Relaxed surfaces of Y2Hf2O7 (Fd-3m)

Miller indices refer to the conventional cell with roughly a = 10.4 Å. A slab's termination, or an adsorbate's site, needn't be the most stable one. Unless it was free, the lattice is the bulk crystal's, which may come from another functional.

A (211) slab (20 Hf, 70 O and 20 Y atoms), relaxed in r2SCAN+rVV10 with the first 38 atoms held:
110
Lattice="7.3748 0 0 0 18.0645 0 0 0 25.9446" pbc="T T F"
O 1.844 2.04 11.152
O 1.844 6.556 11.152
O 3.955 8.061 11.753
O 7.107 8.061 11.753
O 3.955 12.577 11.753
O 7.107 12.577 11.753
Hf 0 6.022 11.908
Hf 3.687 6.022 11.908
Y 0 15.054 11.908
Y 3.687 15.054 11.908
O 0.268 3.982 12.062
O 3.42 3.982 12.062
O 0.268 17.53 12.062
O 3.42 17.53 12.062
O 5.531 5.487 12.663
O 5.531 10.003 12.663
Hf 1.844 3.011 12.972
Y 5.531 3.011 12.972
O 1.844 9.785 12.972
Y 1.844 12.043 12.972
Hf 5.531 12.043 12.972
O 1.844 14.301 12.972
O 5.531 0.534 13.281
O 5.531 14.083 13.281
O 0.268 2.04 13.882
O 3.42 2.04 13.882
O 0.268 6.556 13.882
O 3.42 6.556 13.882
Hf 0 0 14.037
Hf 3.687 0 14.037
Y 0 9.032 14.037
Y 3.687 9.032 14.037
O 3.955 11.509 14.191
O 7.107 11.509 14.191
O 3.955 16.025 14.191
O 7.107 16.025 14.191
O 1.844 3.982 14.792
O 1.844 17.53 14.792
O 4.846 7.082 7.569
O 3.539 11.149 7.639
O 0.007 15.22 7.569
O 2.8 16.281 7.563
Y 3.751 9.13 7.849
Hf 3.844 17.782 7.756
O 5.461 3.618 8.446
O 1.584 12.774 8.509
Hf 5.432 5.575 8.627
Hf 1.59 14.816 8.625
O 2.043 8.142 8.702
O 5.303 17.145 8.679
O 1.749 3.856 8.916
Y 5.682 14.806 8.862
Y 1.824 6.059 9.056
O 5.607 12.499 9.117
O 3.158 0.775 9.224
Hf 3.521 12.109 9.392
O 3.556 14.203 9.45
O 0.116 0.66 9.688
Y 0.004 2.811 9.843
O 7.015 5.837 9.775
Hf 0.107 12.113 9.796
Y 3.562 3.013 9.913
O 3.926 5.479 9.861
O 4.049 9.877 9.851
O 7.068 10.059 9.947
O 0.123 14.24 9.946
O 1.84 16.063 10.367
O 1.923 11.355 10.636
Hf 1.744 18.011 10.69
Y 1.796 9.183 10.766
O 5.435 2.221 10.918
Y 5.655 17.992 10.88
Hf 5.579 9.164 10.964
O 5.532 15.813 10.991
O 5.435 3.801 15.026
O 5.532 8.273 14.953
Hf 5.579 14.922 14.981
Y 5.655 6.094 15.065
Y 1.796 14.903 15.178
Hf 1.744 6.075 15.255
O 1.923 12.731 15.308
O 1.84 8.023 15.577
Y 3.562 3.009 16.032
O 0.123 9.846 15.998
O 7.068 14.027 15.998
O 3.926 0.542 16.083
Y 0.004 3.21 16.102
Hf 0.107 11.973 16.148
O 4.049 14.209 16.094
O 7.015 0.185 16.17
O 0.116 5.362 16.257
O 3.556 9.883 16.494
Hf 3.521 11.977 16.553
O 3.158 5.246 16.721
O 5.607 11.587 16.827
Y 1.824 18.027 16.889
O 1.749 2.165 17.028
Y 5.682 9.28 17.083
O 2.043 15.944 17.242
Hf 5.432 0.446 17.318
O 5.303 6.941 17.265
Hf 1.59 9.27 17.32
O 1.584 11.312 17.436
O 5.461 2.404 17.498
Y 3.751 14.956 18.096
Hf 3.844 6.304 18.188
O 3.539 12.937 18.305
O 2.8 7.805 18.382
O 0.007 8.866 18.376
O 4.846 17.004 18.376

A (111) slab (16 Hf, 56 O and 16 Y atoms), relaxed in r2SCAN+rVV10 with the first 38 atoms held:
88
Lattice="7.3748 0 0 0 12.7736 0 0 0 27.343" pbc="T T F"
Hf 0 0 11.632
Hf 3.687 0 11.632
Hf 1.844 3.193 11.632
Y 5.531 3.193 11.632
Hf 0 6.387 11.632
Hf 3.687 6.387 11.632
Y 1.844 9.58 11.632
Hf 5.531 9.58 11.632
O 0.268 1.974 12.166
O 3.42 1.974 12.166
O 5.531 5.631 12.166
O 3.955 8.361 12.166
O 7.107 8.361 12.166
O 1.844 12.018 12.166
O 1.844 3.502 13.672
O 0.268 6.232 13.672
O 3.42 6.232 13.672
O 5.531 9.889 13.672
O 3.955 12.619 13.672
O 7.107 12.619 13.672
O 5.531 3.193 13.89
O 1.844 9.58 13.89
Y 0 2.129 14.643
Y 3.687 2.129 14.643
Hf 1.844 5.322 14.643
Y 5.531 5.322 14.643
Y 0 8.516 14.643
Y 3.687 8.516 14.643
Y 1.844 11.709 14.643
Hf 5.531 11.709 14.643
O 1.844 1.064 15.395
O 5.531 7.451 15.395
O 5.531 0.756 15.614
O 0.268 4.412 15.614
O 3.42 4.412 15.614
O 1.844 7.142 15.614
O 3.955 10.799 15.614
O 7.107 10.799 15.614
O 5.492 5.454 7.68
O 3.815 8.385 7.685
O 3.65 2.092 7.931
O 1.916 5.407 8.038
O 5.558 11.652 8.006
Hf 5.348 7.294 8.423
Y 3.703 4.191 8.631
Y 5.349 0.964 8.741
Y 3.908 10.428 8.735
Hf 2.026 1.184 8.805
Y 7.362 4.554 8.769
Y 2.048 7.386 8.805
Y 7.31 10.824 8.893
O 1.778 9.623 9.319
O 1.549 2.993 9.393
O 5.696 3.155 9.419
O 7.121 6.755 9.449
O 3.375 12.622 9.396
O 0.36 0.179 9.479
O 5.715 9.184 9.461
O 4.035 6.601 9.628
O 5.51 0.678 10.995
O 3.404 4.403 10.973
O 3.981 10.752 11.039
O 0.31 4.491 11.071
O 1.862 7.139 11.055
O 7.077 10.83 11.08
O 3.782 2.169 16.888
O 7.28 2.169 16.888
O 5.531 5.195 16.892
O 1.844 11.611 16.894
O 0.162 8.601 16.99
O 3.525 8.601 16.988
Y 1.844 1.071 17.538
Hf 5.531 1.187 17.631
Hf 3.798 4.163 17.625
Hf 7.264 4.163 17.625
Y 5.531 7.463 17.553
Hf 0.051 10.643 17.626
Hf 3.636 10.643 17.626
Hf 1.844 7.376 17.704
O 1.844 3.552 18.131
O 5.531 10.004 18.136
O 0.303 6.109 18.166
O 3.385 6.109 18.166
O 4.041 12.603 18.152
O 7.022 12.604 18.152
O 5.531 3.168 18.512
O 1.844 10.047 18.726
O 1.845 8.696 19.285

A (111) slab (32 Hf, 112 O and 32 Y atoms), relaxed in r2SCAN+rVV10 with the first 76 atoms held:
176
Lattice="14.7496 0 0 -7.3748 12.7736 0 0 0 27.343" pbc="T T F"
Hf 0 0 11.632
Hf 3.687 0 11.632
Hf 7.375 0 11.632
Hf 11.062 0 11.632
Hf -1.844 3.193 11.632
Y 1.844 3.193 11.632
Hf 5.531 3.193 11.632
Y 9.219 3.193 11.632
Hf -3.687 6.387 11.632
Hf 0 6.387 11.632
Hf 3.687 6.387 11.632
Hf 7.375 6.387 11.632
Hf -5.531 9.58 11.632
Y -1.844 9.58 11.632
Hf 1.844 9.58 11.632
Y 5.531 9.58 11.632
O -0.268 1.974 12.166
O 3.955 1.974 12.166
O 7.107 1.974 12.166
O 11.33 1.974 12.166
O 1.844 5.631 12.166
O 9.219 5.631 12.166
O -3.955 8.361 12.166
O 0.268 8.361 12.166
O 3.42 8.361 12.166
O 7.642 8.361 12.166
O -1.844 12.018 12.166
O 5.531 12.018 12.166
O -1.844 3.502 13.672
O 5.531 3.502 13.672
O -3.42 6.232 13.672
O -0.268 6.232 13.672
O 3.955 6.232 13.672
O 7.107 6.232 13.672
O -5.531 9.889 13.672
O 1.844 9.889 13.672
O -7.107 12.619 13.672
O -3.955 12.619 13.672
O 0.268 12.619 13.672
O 3.42 12.619 13.672
O 1.844 3.193 13.89
O 9.219 3.193 13.89
O -1.844 9.58 13.89
O 5.531 9.58 13.89
Y 0 2.129 14.643
Y 3.687 2.129 14.643
Y 7.375 2.129 14.643
Y 11.062 2.129 14.643
Hf -1.844 5.322 14.643
Y 1.844 5.322 14.643
Hf 5.531 5.322 14.643
Y 9.219 5.322 14.643
Y -3.687 8.516 14.643
Y 0 8.516 14.643
Y 3.687 8.516 14.643
Y 7.375 8.516 14.643
Hf -5.531 11.709 14.643
Y -1.844 11.709 14.643
Hf 1.844 11.709 14.643
Y 5.531 11.709 14.643
O 5.531 1.064 15.395
O 12.906 1.064 15.395
O 1.844 7.451 15.395
O 9.219 7.451 15.395
O 1.844 0.756 15.614
O 9.219 0.756 15.614
O -0.268 4.412 15.614
O 3.955 4.412 15.614
O 7.107 4.412 15.614
O 11.33 4.412 15.614
O -1.844 7.142 15.614
O 5.531 7.142 15.614
O -3.955 10.799 15.614
O 0.268 10.799 15.614
O 3.42 10.799 15.614
O 7.642 10.799 15.614
O -0.122 2.088 7.736
O 3.789 2.07 7.693
O 7.273 2.07 7.693
O 11.185 2.088 7.736
O 1.818 5.449 7.736
O 9.244 5.449 7.736
O -3.784 8.43 7.736
O 0.097 8.43 7.736
O -1.844 11.827 7.693
O -1.844 5.322 8.125
O 5.531 5.303 8.072
O -5.514 11.719 8.072
O 1.827 11.719 8.072
Hf 5.531 1.064 8.365
Hf 12.906 1.355 8.485
Hf 1.592 7.306 8.485
Hf 9.47 7.306 8.485
Y 1.969 1.108 8.624
Y 9.094 1.108 8.624
Y 3.712 4.128 8.624
Y 7.35 4.128 8.624
Y 0.025 4.243 8.634
Y 11.037 4.243 8.634
Y -1.844 7.48 8.634
Y -3.587 10.731 8.624
Y -0.1 10.731 8.624
Y 5.531 7.222 8.969
Y 3.489 10.759 8.969
Y 7.573 10.759 8.969
O 5.531 9.58 9.151
O 1.862 3.183 9.501
O 9.201 3.183 9.501
O -1.844 9.601 9.501
O 11.548 0.03 9.551
O 14.264 0.03 9.551
O 4.049 0.208 9.618
O 7.014 0.208 9.618
O 5.531 2.776 9.618
O 12.906 2.87 9.632
O 0.28 6.548 9.632
O 10.783 6.548 9.632
O 3.418 6.792 9.551
O 7.644 6.792 9.551
O 2.06 9.144 9.551
O 9.002 9.144 9.551
O 1.817 0.684 11.054
O 9.245 0.684 11.054
O -0.282 4.421 11.108
O 11.344 4.421 11.108
O 4.003 4.471 11.054
O 7.059 4.471 11.054
O -1.844 7.126 11.108
O -4.03 10.812 11.054
O 0.343 10.812 11.054
O 5.531 7.168 11.173
O 3.443 10.786 11.173
O 7.62 10.786 11.173
O 0.088 2.186 16.929
O 3.615 2.171 16.922
O 7.448 2.171 16.922
O 10.974 2.186 16.929
O 1.838 5.217 16.929
O 9.224 5.217 16.929
O -3.594 8.563 16.929
O -0.094 8.563 16.929
O -1.844 11.625 16.922
O 4.016 8.705 17.348
O 7.047 8.705 17.348
O 5.531 11.33 17.348
Y 5.531 1.064 17.523
Hf 1.88 1.204 17.617
Hf 9.182 1.204 17.617
Y 12.906 1.186 17.569
Hf 0.104 4.198 17.607
Hf 3.584 4.156 17.617
Hf 7.478 4.156 17.617
Hf 10.959 4.198 17.607
Hf 5.531 7.295 17.585
Y 1.738 7.39 17.569
Y 9.324 7.39 17.569
Hf -1.844 7.571 17.607
Hf -3.548 10.606 17.617
Hf -0.139 10.606 17.617
Hf 3.552 10.723 17.585
Hf 7.51 10.723 17.585
O -1.844 3.56 18.161
O 5.531 3.59 18.155
O 3.993 6.117 18.186
O 7.069 6.117 18.186
O -3.37 6.203 18.161
O -0.318 6.203 18.161
O -5.45 9.979 18.186
O 1.763 9.979 18.186
O -6.989 12.644 18.186
O -4.031 12.575 18.155
O 0.344 12.575 18.155
O 3.301 12.644 18.186
O 1.851 3.189 18.506
O 9.212 3.189 18.506
O -1.844 9.588 18.506
